Relaxed structures from a DFT study of the CsCl-type RuAl(110) / 7.9 S atoms per nm² / CsCl-type RuAl(110) junction

They can include metastable forms and reference structures, such as a clean host or a free molecule. Learned potentials proposed many of the starting structures, and made any amorphous part.

The stack (Al51Ru51S5), relaxed in r2SCAN under constraints:
107
Lattice="7.3069 0 0 2.4356 8.6113 0 0 0 35" pbc="T T F"
Ru 3.653 0 6.5
Al 6.089 0.861 6.5
Ru 1.218 1.722 6.5
Al 3.653 2.583 6.5
Ru 6.089 3.445 6.5
Al 1.218 4.306 6.5
Ru 3.653 5.167 6.5
Al 6.089 6.028 6.5
Ru 8.525 6.889 6.5
Al 3.653 7.75 6.5
Ru 0 0 8.609
Al 2.436 0.861 8.609
Ru 4.871 1.722 8.609
Al 7.307 2.583 8.609
Ru 2.436 3.445 8.609
Al 4.871 4.306 8.609
Ru 7.307 5.167 8.609
Al 2.436 6.028 8.609
Ru 4.871 6.889 8.609
Al 7.307 7.75 8.609
Ru 3.645 0.016 10.709
Al 6.09 0.857 10.711
Ru 1.22 1.732 10.728
Al 3.647 2.593 10.714
Ru 6.092 3.434 10.72
Al 1.241 4.291 10.691
Ru 3.656 5.165 10.713
Al 6.098 6.026 10.676
Ru 8.533 6.884 10.712
Al 3.636 7.769 10.688
Ru 4.864 6.893 12.735
Ru 0.006 0.02 12.835
Ru 4.852 1.733 12.813
Al 4.863 4.299 12.835
Ru 7.337 5.135 12.757
Al 2.453 6.01 12.847
Al 7.3 7.757 12.787
Al 2.433 0.864 12.884
Al 7.305 2.576 12.889
Ru 2.432 3.429 12.87
Al 6.124 6.009 14.614
Al 5.967 0.956 14.818
Al 3.721 7.678 14.773
Al 3.639 2.55 14.89
Al 1.234 4.334 14.86
Ru 8.522 6.917 14.914
Ru 1.203 1.69 15.11
Ru 6.073 3.485 15.107
Ru 3.712 5.174 15.123
Ru 6.077 8.515 15.102
S 9.654 8.552 16.437
Ru 5.974 5.982 17.04
Al 8.493 6.403 17.245
S 6.084 3.361 17.295
S 3.694 5.302 17.344
S 5.973 8.31 17.316
S 1.694 2.285 17.371
Ru 2.433 0.777 19.003
Ru 7.307 2.494 18.986
Ru 4.897 4.202 19.024
Ru 7.262 7.682 19.091
Ru 2.505 5.895 19.183
Al 2.419 8.474 19.188
Al 4.876 1.631 19.323
Al 2.464 3.381 19.307
Al 7.334 5.101 19.306
Al 4.874 6.813 19.326
Ru 6.126 0.778 21.266
Al 1.237 1.638 21.331
Ru 3.668 2.504 21.301
Al 6.107 3.354 21.326
Ru 1.224 4.215 21.312
Ru 6.099 5.927 21.327
Al 8.538 6.813 21.344
Ru 3.672 7.689 21.299
Al 6.113 8.527 21.318
Al 3.672 5.081 21.374
Ru 2.46 0.781 23.427
Al 4.899 1.63 23.412
Ru 7.326 2.5 23.429
Al 2.453 3.361 23.429
Ru 4.89 4.213 23.435
Al 7.323 5.082 23.434
Ru 2.451 5.947 23.436
Al 4.883 6.808 23.426
Ru 7.32 7.668 23.425
Al 2.451 8.531 23.423
Ru 6.106 0.775 25.524
Al 1.235 1.636 25.524
Ru 3.67 2.497 25.524
Al 6.106 3.358 25.524
Ru 1.235 4.219 25.524
Al 3.67 5.081 25.524
Ru 6.106 5.942 25.524
Al 8.542 6.803 25.524
Ru 3.67 7.664 25.524
Al 6.106 8.525 25.524
Ru 2.452 0.775 27.634
Al 4.888 1.636 27.634
Ru 7.324 2.497 27.634
Al 2.452 3.358 27.634
Ru 4.888 4.219 27.634
Al 7.324 5.081 27.634
Ru 2.452 5.942 27.634
Al 4.888 6.803 27.634
Ru 7.324 7.664 27.634
Al 2.452 8.525 27.634

The stack (Al51Ru51S5), relaxed in r2SCAN under constraints:
107
Lattice="7.3069 0 0 2.4356 8.6113 0 0 0 35" pbc="T T F"
Ru 3.653 0 6.5
Al 6.089 0.861 6.5
Ru 1.218 1.722 6.5
Al 3.653 2.583 6.5
Ru 6.089 3.445 6.5
Al 1.218 4.306 6.5
Ru 3.653 5.167 6.5
Al 6.089 6.028 6.5
Ru 8.525 6.889 6.5
Al 3.653 7.75 6.5
Ru 0 0 8.609
Al 2.436 0.861 8.609
Ru 4.871 1.722 8.609
Al 7.307 2.583 8.609
Ru 2.436 3.445 8.609
Al 4.871 4.306 8.609
Ru 7.307 5.167 8.609
Al 2.436 6.028 8.609
Ru 4.871 6.889 8.609
Al 7.307 7.75 8.609
Al 6.091 0.855 10.71
Ru 1.221 1.718 10.709
Al 3.659 2.578 10.708
Ru 6.09 3.439 10.697
Al 1.219 4.304 10.699
Ru 3.651 5.173 10.699
Al 6.089 6.025 10.704
Ru 8.522 6.886 10.705
Al 3.643 7.756 10.722
Ru 6.081 8.605 10.707
Al 2.429 0.86 12.816
Ru 4.869 1.697 12.834
Al 7.31 2.573 12.79
Ru 2.442 3.459 12.807
Al 4.869 4.306 12.76
Ru 7.318 5.172 12.822
Al 2.434 6.033 12.807
Ru 4.873 6.883 12.833
Al 7.304 7.749 12.802
Ru 9.722 8.608 12.868
Al 3.668 2.573 14.807
Al 8.514 4.285 14.827
Al 6.077 6.006 14.826
Al 3.666 7.756 14.811
Al 6.123 0.912 14.945
Ru 1.279 1.704 15.043
Ru 6.036 3.492 14.951
Ru 3.645 5.184 15.11
Ru 8.542 6.892 15.148
Ru 6.108 8.61 15.131
S 2.569 1.077 16.818
S 4.848 4.085 16.789
S 2.457 6.025 16.839
S 6.848 7.101 16.763
Al 7.355 2.985 16.889
Ru 2.566 3.405 17.094
S 6.197 0.834 17.696
Ru 2.466 0.871 19.032
Ru 4.832 4.212 19.01
Ru 2.471 5.901 19.027
Ru 7.34 7.696 19.024
Ru 7.329 2.47 19.22
Al 4.904 6.837 19.244
Al 7.31 5.052 19.273
Al 2.577 8.431 19.315
Al 4.822 1.708 19.36
Al 2.42 3.378 19.52
Al 8.545 6.81 21.245
Al 6.111 8.522 21.25
Ru 6.102 0.756 21.299
Al 1.244 1.629 21.346
Al 6.091 3.376 21.286
Al 3.68 5.088 21.299
Ru 6.111 5.957 21.263
Ru 3.692 7.653 21.321
Ru 3.679 2.493 21.399
Ru 1.206 4.252 21.377
Ru 2.462 0.759 23.425
Al 4.908 1.617 23.446
Ru 7.317 2.502 23.422
Ru 4.887 4.222 23.421
Al 7.302 5.095 23.442
Ru 2.452 5.952 23.414
Al 4.896 6.794 23.42
Ru 7.324 7.654 23.405
Al 2.453 8.529 23.423
Al 2.445 3.361 23.457
Ru 6.108 0.775 25.524
Al 1.236 1.636 25.524
Ru 3.672 2.498 25.524
Al 6.108 3.359 25.524
Ru 1.236 4.22 25.524
Al 3.672 5.081 25.524
Ru 6.108 5.942 25.524
Al 8.543 6.803 25.524
Ru 3.672 7.664 25.524
Al 6.108 8.525 25.524
Ru 2.454 0.775 27.634
Al 4.89 1.636 27.634
Ru 7.325 2.498 27.634
Al 2.454 3.359 27.634
Ru 4.89 4.22 27.634
Al 7.325 5.081 27.634
Ru 2.454 5.942 27.634
Al 4.89 6.803 27.634
Ru 7.325 7.664 27.634
Al 2.454 8.525 27.634

The stack (Al52Ru52S5), relaxed in r2SCAN under constraints:
109
Lattice="7.3069 0 0 2.4356 8.6113 0 0 0 35" pbc="T T F"
Ru 3.653 0 6.5
Al 6.089 0.861 6.5
Ru 1.218 1.722 6.5
Al 3.653 2.583 6.5
Ru 6.089 3.445 6.5
Al 1.218 4.306 6.5
Ru 3.653 5.167 6.5
Al 6.089 6.028 6.5
Ru 8.525 6.889 6.5
Al 3.653 7.75 6.5
Ru 0 0 8.609
Al 2.436 0.861 8.609
Ru 4.871 1.722 8.609
Al 7.307 2.583 8.609
Ru 2.436 3.445 8.609
Al 4.871 4.306 8.609
Ru 7.307 5.167 8.609
Al 2.436 6.028 8.609
Ru 4.871 6.889 8.609
Al 7.307 7.75 8.609
Ru 3.664 0.008 10.695
Al 6.095 0.861 10.702
Ru 1.209 1.728 10.702
Al 3.645 2.592 10.702
Ru 6.083 3.443 10.718
Al 8.517 4.307 10.708
Ru 3.651 5.17 10.713
Al 6.098 6.024 10.699
Ru 8.541 6.881 10.7
Al 3.662 7.756 10.711
Al 2.407 0.88 12.769
Ru 4.869 1.738 12.809
Al 7.313 2.587 12.844
Ru 2.423 3.457 12.81
Ru 7.302 5.157 12.839
Ru 4.898 6.878 12.804
Al 7.34 7.724 12.762
Ru 9.729 8.606 12.827
Al 4.874 4.306 12.852
Al 2.431 6.035 12.851
Al 6.139 0.974 14.801
Al 3.638 2.613 14.801
Al 3.7 7.753 14.786
Ru 6.143 8.575 14.848
Al 8.483 4.228 14.862
Al 6.074 5.99 14.906
Ru 1.279 1.669 15.025
Ru 3.578 5.251 15.011
Ru 8.451 6.891 15.123
Ru 6.018 3.494 15.169
S 7.542 8.464 16.656
S 2.269 5.828 16.872
Al 2.938 0.96 16.966
S 0.71 0.233 17.079
Al 7.65 2.605 17.077
Ru 2.739 3.478 17.065
Ru 7.52 5.041 17.149
S 5.079 3.36 17.291
S 5.476 6.388 17.541
Ru 6.599 8.181 18.868
Ru 4.248 4.888 18.986
Ru 1.656 1.399 19.057
Ru 6.446 3.106 19.129
Ru 9.079 6.493 19.079
Al 6.541 0.503 19.288
Al 4.028 2.191 19.276
Al 1.62 3.952 19.293
Al 6.693 5.647 19.448
Al 4.125 7.45 19.362
Al 2.923 5.674 21.248
Al 2.89 0.518 21.254
Ru 5.306 1.356 21.266
Al 7.767 2.213 21.289
Ru 2.89 3.099 21.277
Al 5.301 3.975 21.286
Ru 5.358 6.561 21.309
Al 7.784 7.408 21.268
Ru 2.889 8.264 21.31
Ru 7.795 4.786 21.38
Al 6.544 0.514 23.41
Ru 1.683 1.362 23.401
Al 4.114 2.242 23.401
Ru 6.546 3.088 23.392
Al 1.699 3.937 23.436
Ru 4.115 4.825 23.393
Al 6.548 5.686 23.432
Ru 8.996 6.535 23.399
Al 4.119 7.4 23.415
Ru 6.551 8.272 23.395
Al 2.9 0.51 25.503
Ru 5.336 1.371 25.503
Al 7.771 2.233 25.503
Ru 2.9 3.094 25.503
Al 5.336 3.955 25.503
Ru 7.771 4.816 25.503
Al 2.9 5.677 25.503
Ru 5.336 6.538 25.503
Al 7.771 7.399 25.503
Ru 2.9 8.261 25.503
Al 6.554 0.51 27.612
Ru 1.682 1.371 27.612
Al 4.118 2.233 27.612
Ru 6.554 3.094 27.612
Al 1.682 3.955 27.612
Ru 4.118 4.816 27.612
Al 6.554 5.677 27.612
Ru 8.989 6.538 27.612
Al 4.118 7.399 27.612
Ru 6.554 8.261 27.612

The stack (Al51Ru51S5), relaxed in r2SCAN under constraints:
107
Lattice="7.3069 0 0 2.4356 8.6113 0 0 0 35" pbc="T T F"
Ru 3.653 0 6.5
Al 6.089 0.861 6.5
Ru 1.218 1.722 6.5
Al 3.653 2.583 6.5
Ru 6.089 3.445 6.5
Al 1.218 4.306 6.5
Ru 3.653 5.167 6.5
Al 6.089 6.028 6.5
Ru 8.525 6.889 6.5
Al 3.653 7.75 6.5
Ru 0 0 8.609
Al 2.436 0.861 8.609
Ru 4.871 1.722 8.609
Al 7.307 2.583 8.609
Ru 2.436 3.445 8.609
Al 4.871 4.306 8.609
Ru 7.307 5.167 8.609
Al 2.436 6.028 8.609
Ru 4.871 6.889 8.609
Al 7.307 7.75 8.609
Ru 3.646 0.003 10.715
Al 6.094 0.86 10.698
Ru 1.219 1.713 10.729
Al 3.646 2.591 10.68
Ru 6.096 3.447 10.711
Al 8.524 4.308 10.703
Ru 3.651 5.168 10.707
Al 6.098 6.026 10.695
Ru 8.524 6.897 10.721
Al 3.647 7.753 10.706
Ru 4.835 1.734 12.778
Al 7.314 2.58 12.817
Ru 2.432 3.43 12.819
Al 4.888 4.31 12.779
Ru 7.331 5.192 12.846
Al 2.436 6.045 12.809
Ru 4.893 6.886 12.804
Al 7.307 7.748 12.839
Ru 7.296 0.003 12.863
Al 2.423 0.858 12.869
Al 5.959 0.921 14.725
Al 3.686 2.626 14.813
Al 1.251 4.327 14.781
Al 6.057 5.987 14.831
Al 3.703 7.734 14.758
Ru 6.17 3.448 14.994
Ru 3.625 5.218 14.98
Ru 6.069 8.582 15.126
Ru 1.135 1.644 15.277
Ru 8.563 6.979 15.337
S 6.959 0.213 16.727
S 7.44 3.342 16.874
S 2.698 5.761 16.941
S 6.724 6.974 16.916
Ru 4.883 1.764 16.959
Ru 2.431 3.464 16.992
Al 4.939 4.313 16.972
S 2.771 1.058 17.052
Ru 6.211 8.542 18.829
Ru 1.408 1.643 18.927
Ru 6.332 3.401 18.869
Ru 3.676 5.224 18.931
Al 6.181 0.828 19.112
Al 6.152 5.95 19.104
Al 3.842 2.619 19.155
Al 1.366 4.231 19.218
Al 3.793 7.72 19.199
Al 2.583 0.825 21.093
Ru 5.01 1.69 21.136
Al 7.442 2.55 21.138
Al 5.004 4.274 21.143
Ru 7.434 5.137 21.125
Ru 5.015 6.849 21.136
Al 7.423 7.72 21.103
Ru 2.555 8.594 21.128
Ru 2.584 3.411 21.174
Al 2.568 6.001 21.172
Ru 1.358 1.69 23.247
Ru 8.649 6.872 23.221
Al 3.788 7.712 23.25
Ru 6.214 8.589 23.239
Al 6.213 0.84 23.263
Al 3.797 2.551 23.258
Ru 6.228 3.418 23.252
Al 1.355 4.284 23.26
Ru 3.79 5.133 23.255
Al 6.22 6.008 23.258
Al 2.568 0.835 25.347
Ru 5.004 1.696 25.347
Al 7.439 2.558 25.347
Ru 2.568 3.419 25.347
Al 5.004 4.28 25.347
Ru 7.439 5.141 25.347
Al 2.568 6.002 25.347
Ru 5.004 6.863 25.347
Al 7.439 7.724 25.347
Ru 2.568 8.585 25.347
Al 6.222 0.835 27.456
Ru 1.35 1.696 27.456
Al 3.786 2.558 27.456
Ru 6.222 3.419 27.456
Al 1.35 4.28 27.456
Ru 3.786 5.141 27.456
Al 6.222 6.002 27.456
Ru 8.657 6.863 27.456
Al 3.786 7.724 27.456
Ru 6.222 8.585 27.456

The stack (Al50Ru50S5), relaxed in r2SCAN under constraints:
105
Lattice="7.3069 0 0 2.4356 8.6113 0 0 0 35" pbc="T T F"
Ru 3.653 0 6.5
Al 6.089 0.861 6.5
Ru 1.218 1.722 6.5
Al 3.653 2.583 6.5
Ru 6.089 3.445 6.5
Al 1.218 4.306 6.5
Ru 3.653 5.167 6.5
Al 6.089 6.028 6.5
Ru 8.525 6.889 6.5
Al 3.653 7.75 6.5
Ru 0 0 8.609
Al 2.436 0.861 8.609
Ru 4.871 1.722 8.609
Al 7.307 2.583 8.609
Ru 2.436 3.445 8.609
Al 4.871 4.306 8.609
Ru 7.307 5.167 8.609
Al 2.436 6.028 8.609
Ru 4.871 6.889 8.609
Al 7.307 7.75 8.609
Ru 3.661 0.003 10.713
Al 6.095 0.858 10.702
Ru 1.216 1.722 10.712
Al 3.651 2.584 10.69
Ru 6.088 3.444 10.712
Al 8.52 4.307 10.695
Ru 3.653 5.166 10.708
Al 6.088 6.029 10.703
Ru 8.523 6.889 10.712
Al 3.657 7.75 10.701
Al 2.43 0.858 12.818
Ru 4.859 1.725 12.81
Al 7.296 2.577 12.814
Ru 2.425 3.434 12.805
Al 4.869 4.321 12.803
Ru 7.316 5.168 12.822
Al 2.451 6.025 12.809
Ru 4.889 6.905 12.825
Al 7.315 7.75 12.821
Ru 2.434 8.606 12.823
Al 6.054 0.848 14.763
Al 3.68 2.651 14.774
Al 8.49 4.23 14.783
Al 6.139 6.082 14.798
Al 3.657 7.734 14.823
Ru 3.665 5.177 15.037
Ru 1.179 1.683 15.106
Ru 6.073 3.446 15.083
Ru 8.573 6.886 15.106
Ru 3.611 0.001 15.168
S 2.876 1.617 16.756
S 6.878 2.104 16.756
S 5.322 5.037 16.756
S 2.011 5.211 16.756
S 7.676 8.187 16.756
Ru 3.611 0.001 18.344
Ru 1.179 1.684 18.406
Ru 6.073 3.446 18.429
Ru 8.573 6.886 18.406
Ru 3.665 5.177 18.475
Al 6.054 0.849 18.749
Al 3.68 2.651 18.738
Al 8.489 4.23 18.729
Al 6.139 6.082 18.714
Al 3.657 7.734 18.689
Al 2.43 0.858 20.695
Ru 4.859 1.725 20.702
Al 7.296 2.577 20.698
Ru 2.424 3.434 20.707
Al 4.869 4.322 20.71
Ru 7.316 5.168 20.69
Al 2.451 6.025 20.704
Ru 4.889 6.905 20.687
Al 7.315 7.75 20.691
Ru 2.434 8.606 20.689
Ru 3.661 0.003 22.799
Al 6.094 0.858 22.811
Ru 1.216 1.722 22.8
Al 3.651 2.584 22.822
Ru 6.088 3.444 22.8
Al 8.52 4.307 22.818
Ru 3.653 5.167 22.804
Al 6.088 6.03 22.81
Ru 8.523 6.889 22.8
Al 3.657 7.75 22.811
Ru 0 0 24.903
Al 2.436 0.861 24.903
Ru 4.871 1.722 24.903
Al 7.307 2.584 24.903
Ru 2.436 3.445 24.903
Al 4.871 4.306 24.903
Ru 7.307 5.167 24.903
Al 2.436 6.028 24.903
Ru 4.871 6.889 24.903
Al 7.307 7.75 24.903
Ru 3.653 0 27.012
Al 6.089 0.861 27.012
Ru 1.218 1.722 27.012
Al 3.653 2.584 27.012
Ru 6.089 3.445 27.012
Al 1.218 4.306 27.012
Ru 3.653 5.167 27.012
Al 6.089 6.028 27.012
Ru 8.525 6.889 27.012
Al 3.653 7.75 27.012

The stack (Al51Ru51S5), relaxed in r2SCAN under constraints:
107
Lattice="7.3069 0 0 2.4356 8.6113 0 0 0 35" pbc="T T F"
Ru 3.653 0 6.5
Al 6.089 0.861 6.5
Ru 1.218 1.722 6.5
Al 3.653 2.583 6.5
Ru 6.089 3.445 6.5
Al 1.218 4.306 6.5
Ru 3.653 5.167 6.5
Al 6.089 6.028 6.5
Ru 8.525 6.889 6.5
Al 3.653 7.75 6.5
Ru 0 0 8.609
Al 2.436 0.861 8.609
Ru 4.871 1.722 8.609
Al 7.307 2.583 8.609
Ru 2.436 3.445 8.609
Al 4.871 4.306 8.609
Ru 7.307 5.167 8.609
Al 2.436 6.028 8.609
Ru 4.871 6.889 8.609
Al 7.307 7.75 8.609
Ru 3.657 0 10.711
Al 6.092 0.863 10.697
Ru 1.217 1.731 10.723
Al 3.649 2.586 10.69
Ru 6.094 3.446 10.721
Al 1.221 4.303 10.702
Ru 3.656 5.166 10.705
Al 6.086 6.028 10.701
Ru 8.523 6.89 10.704
Al 3.658 7.752 10.692
Ru 0.009 0.002 12.787
Al 2.433 0.856 12.844
Ru 4.86 1.734 12.777
Ru 2.444 3.441 12.819
Al 4.869 4.31 12.844
Ru 7.314 5.166 12.804
Al 2.445 6.029 12.816
Ru 4.871 6.893 12.796
Al 7.304 7.745 12.832
Al 7.299 2.579 12.884
Al 6.042 0.83 14.728
Al 3.692 2.582 14.843
Al 1.214 4.293 14.767
Al 6.11 6.06 14.797
Al 3.663 7.789 14.828
Ru 3.681 5.208 15.049
Ru 8.567 6.902 15.021
Ru 6.063 8.593 15.05
Ru 1.207 1.692 15.097
Ru 6.051 3.42 15.092
Al 6.754 1.85 17.003
S 1.927 2.62 17.132
S 6.721 4.391 17.137
Ru 1.675 4.982 17.156
S 3.957 5.51 17.233
S 8.887 7.344 17.171
S 3.72 0.142 17.278
Ru 5.494 0.006 18.801
Ru 2.98 1.622 18.921
Ru 7.794 3.254 18.93
Ru 5.401 5.042 18.917
Ru 2.992 6.803 18.929
Al 5.411 7.605 19.211
Al 0.601 0.723 19.306
Al 5.345 2.507 19.305
Al 2.961 4.176 19.281
Al 7.842 5.932 19.264
Al 4.197 0.743 21.249
Ru 6.622 1.604 21.22
Ru 1.751 5.059 21.248
Ru 6.631 6.771 21.2
Al 9.061 7.646 21.246
Ru 4.217 8.476 21.229
Al 1.75 2.461 21.267
Ru 4.167 3.34 21.257
Al 6.624 4.187 21.265
Al 4.193 5.911 21.268
Ru 7.841 8.488 23.341
Al 0.535 0.743 23.354
Ru 2.969 1.602 23.351
Al 5.409 2.461 23.363
Ru 7.842 3.33 23.351
Al 2.968 4.191 23.374
Ru 5.408 5.051 23.353
Al 7.84 5.914 23.362
Ru 2.972 6.775 23.352
Al 5.411 7.631 23.361
Al 4.19 0.745 25.452
Ru 6.626 1.606 25.452
Al 1.754 2.467 25.452
Ru 4.19 3.328 25.452
Al 6.626 4.19 25.452
Ru 1.754 5.051 25.452
Al 4.19 5.912 25.452
Ru 6.626 6.773 25.452
Al 9.061 7.634 25.452
Ru 4.19 8.495 25.452
Al 0.536 0.745 27.562
Ru 2.972 1.606 27.562
Al 5.408 2.467 27.562
Ru 7.843 3.328 27.562
Al 2.972 4.19 27.562
Ru 5.408 5.051 27.562
Al 7.843 5.912 27.562
Ru 2.972 6.773 27.562
Al 5.408 7.634 27.562
Ru 7.843 8.495 27.562

The stack (Al51Ru51S5), relaxed in r2SCAN under constraints:
107
Lattice="7.3069 0 0 2.4356 8.6113 0 0 0 35" pbc="T T F"
Ru 3.653 0 6.5
Al 6.089 0.861 6.5
Ru 1.218 1.722 6.5
Al 3.653 2.583 6.5
Ru 6.089 3.445 6.5
Al 1.218 4.306 6.5
Ru 3.653 5.167 6.5
Al 6.089 6.028 6.5
Ru 8.525 6.889 6.5
Al 3.653 7.75 6.5
Ru 0 0 8.609
Al 2.436 0.861 8.609
Ru 4.871 1.722 8.609
Al 7.307 2.583 8.609
Ru 2.436 3.445 8.609
Al 4.871 4.306 8.609
Ru 7.307 5.167 8.609
Al 2.436 6.028 8.609
Ru 4.871 6.889 8.609
Al 7.307 7.75 8.609
Ru 3.653 0.001 10.71
Al 6.086 0.863 10.687
Ru 1.218 1.723 10.709
Al 3.65 2.586 10.699
Ru 6.089 3.446 10.71
Al 1.221 4.303 10.7
Ru 3.651 5.159 10.72
Al 6.088 6.026 10.707
Ru 8.522 6.885 10.71
Al 3.655 7.744 10.699
Ru 7.284 0.012 12.805
Al 2.434 0.859 12.796
Ru 4.868 1.731 12.813
Al 7.31 2.583 12.794
Al 4.871 4.318 12.815
Ru 7.334 5.148 12.832
Al 2.443 6.026 12.812
Ru 4.868 6.887 12.841
Al 7.302 7.744 12.795
Ru 2.442 3.443 12.861
Al 6.078 0.847 14.78
Al 3.652 2.604 14.798
Al 1.221 4.277 14.85
Al 6.154 6.006 14.755
Al 3.591 7.79 14.756
Ru 1.211 1.714 15.145
Ru 6.11 3.475 15.132
Ru 8.533 6.905 15.14
Ru 6.039 8.537 15.131
Ru 3.739 5.289 15.26
S 7.075 2.182 16.828
S 1.966 5.425 16.783
S 2.532 1.063 16.924
Ru 4.792 1.654 16.905
S 4.697 4.016 16.89
S 7.48 7.904 16.929
Al 5 7.134 17.059
Ru 1.861 0.092 18.97
Ru 6.798 1.88 19.012
Ru 4.378 3.574 19.04
Ru 1.873 5.265 19.012
Ru 6.76 6.976 18.964
Al 6.781 4.461 19.233
Al 9.245 7.865 19.218
Al 4.331 0.965 19.295
Al 1.921 2.732 19.264
Al 4.288 6.113 19.333
Ru 5.561 0.113 21.242
Al 0.679 0.982 21.217
Al 5.563 2.701 21.246
Al 3.114 4.417 21.229
Al 7.986 6.139 21.217
Al 5.545 7.862 21.178
Ru 3.124 1.838 21.257
Ru 7.988 3.565 21.265
Ru 5.562 5.285 21.275
Ru 3.106 7.017 21.285
Ru 1.904 0.118 23.34
Ru 6.77 7.014 23.338
Al 4.338 0.975 23.359
Ru 6.773 1.838 23.356
Al 1.896 2.699 23.361
Ru 4.333 3.562 23.357
Al 6.775 4.423 23.369
Ru 1.903 5.283 23.351
Al 4.338 6.145 23.365
Al 9.201 7.869 23.372
Ru 5.552 0.116 25.452
Al 0.681 0.977 25.452
Ru 3.117 1.838 25.452
Al 5.552 2.699 25.452
Ru 7.988 3.56 25.452
Al 3.117 4.422 25.452
Ru 5.552 5.283 25.452
Al 7.988 6.144 25.452
Ru 3.117 7.005 25.452
Al 5.552 7.866 25.452
Ru 1.899 0.116 27.562
Al 4.335 0.977 27.562
Ru 6.77 1.838 27.562
Al 1.899 2.699 27.562
Ru 4.335 3.56 27.562
Al 6.77 4.422 27.562
Ru 1.899 5.283 27.562
Al 4.335 6.144 27.562
Ru 6.77 7.005 27.562
Al 9.206 7.866 27.562

The stack (Al51Ru51S5), relaxed in r2SCAN under constraints:
107
Lattice="7.3069 0 0 2.4356 8.6113 0 0 0 35" pbc="T T F"
Ru 3.653 0 6.5
Al 6.089 0.861 6.5
Ru 1.218 1.722 6.5
Al 3.653 2.583 6.5
Ru 6.089 3.445 6.5
Al 1.218 4.306 6.5
Ru 3.653 5.167 6.5
Al 6.089 6.028 6.5
Ru 8.525 6.889 6.5
Al 3.653 7.75 6.5
Ru 0 0 8.609
Al 2.436 0.861 8.609
Ru 4.871 1.722 8.609
Al 7.307 2.583 8.609
Ru 2.436 3.445 8.609
Al 4.871 4.306 8.609
Ru 7.307 5.167 8.609
Al 2.436 6.028 8.609
Ru 4.871 6.889 8.609
Al 7.307 7.75 8.609
Ru 3.654 0.002 10.714
Al 6.088 0.868 10.685
Ru 1.228 1.717 10.71
Al 3.641 2.59 10.7
Ru 6.082 3.45 10.706
Al 1.227 4.297 10.702
Ru 3.649 5.162 10.715
Al 6.08 6.038 10.708
Ru 8.527 6.892 10.713
Al 3.67 7.736 10.701
Ru 0.004 0.015 12.776
Al 2.452 0.848 12.843
Ru 4.853 1.728 12.788
Al 7.328 2.582 12.781
Al 4.857 4.326 12.824
Ru 7.316 5.147 12.785
Al 7.283 7.741 12.83
Ru 2.45 3.449 12.867
Al 2.442 6.029 12.851
Ru 4.86 6.877 12.858
Al 6.051 0.815 14.702
Al 1.259 4.406 14.831
Al 6.169 5.931 14.813
Al 3.526 7.795 14.814
Al 3.737 2.627 14.852
Ru 6.175 3.38 14.988
Ru 8.462 6.953 15.02
Ru 1.277 1.798 15.137
Ru 5.958 8.592 15.077
Ru 3.665 5.225 15.184
S 4.94 6.937 16.538
S 7.151 2.409 16.768
S 2.754 1.344 16.878
Ru 5.171 1.304 16.99
Al 5.156 4.029 17.074
S 8.271 7.576 17.216
S 2.719 4.836 17.363
Ru 6.747 2.857 18.931
Ru 1.901 6.372 18.934
Ru 6.811 8.003 18.966
Ru 1.964 1.12 19.052
Al 6.812 0.342 19.193
Al 1.802 3.662 19.204
Ru 4.209 4.666 19.167
Al 6.69 5.432 19.221
Al 4.334 7.228 19.163
Al 4.312 2.063 19.256
Al 3.086 0.299 21.219
Ru 5.524 1.157 21.224
Al 0.643 2.022 21.211
Ru 7.953 4.608 21.202
Ru 5.504 6.337 21.22
Al 7.939 7.19 21.19
Ru 3.078 8.055 21.227
Ru 3.076 2.889 21.251
Al 5.535 3.736 21.252
Al 3.049 5.501 21.287
Al 6.734 0.303 23.337
Ru 1.863 1.163 23.338
Al 4.303 2.016 23.341
Ru 6.735 2.88 23.333
Al 1.847 3.75 23.342
Ru 4.287 4.599 23.348
Al 6.725 5.462 23.329
Ru 1.841 6.335 23.341
Al 4.291 7.19 23.342
Ru 6.734 8.049 23.332
Al 3.076 0.302 25.434
Ru 5.512 1.163 25.434
Al 0.641 2.024 25.434
Ru 3.076 2.885 25.434
Al 5.512 3.746 25.434
Ru 7.948 4.607 25.434
Al 3.076 5.469 25.434
Ru 5.512 6.33 25.434
Al 7.948 7.191 25.434
Ru 3.076 8.052 25.434
Al 6.73 0.302 27.544
Ru 1.858 1.163 27.544
Al 4.294 2.024 27.544
Ru 6.73 2.885 27.544
Al 1.858 3.746 27.544
Ru 4.294 4.607 27.544
Al 6.73 5.469 27.544
Ru 1.858 6.33 27.544
Al 4.294 7.191 27.544
Ru 6.73 8.052 27.544
